Relaxed structures: R-3m Bi(0001) on Fm-3m Au(111)

3 cells of Bi(0001) on 7 of Au(111), with [1-100] along [2-31]; the film is strained by −1.8% and −1.8% in the plane and +2.7% along its normal. The learned potential PET-MAD placed the film on the substrate, for up to three pairs of terminations. DFT then relaxed up to 6 Å on each side of the interface, with the rest of the substrate held and the rest of the film rigid, and the same atoms of each slab alone.

The strained slab of R-3m Bi(0001) alone (Bi18), relaxed in r2SCAN+rVV10:
18
Lattice="-1.4537 7.5535 0 -5.8147 -5.0357 0 0 0 24" pbc="T T F"
Bi -5.746 -4.869 6.955
Bi -4.292 -0.671 6.958
Bi -2.838 3.522 6.956
Bi -6.229 -2.351 8.6
Bi -1.868 -1.513 8.601
Bi -4.778 1.847 8.602
Bi -3.807 -3.195 11.181
Bi -6.714 0.163 11.18
Bi -2.352 1.001 11.179
Bi -5.745 -4.872 12.811
Bi -4.291 -0.675 12.811
Bi -2.838 3.521 12.811
Bi -6.236 -2.351 15.402
Bi -1.875 -1.512 15.402
Bi -4.782 1.845 15.402
Bi -3.811 -3.192 17.045
Bi -6.719 0.165 17.045
Bi -2.358 1.004 17.045
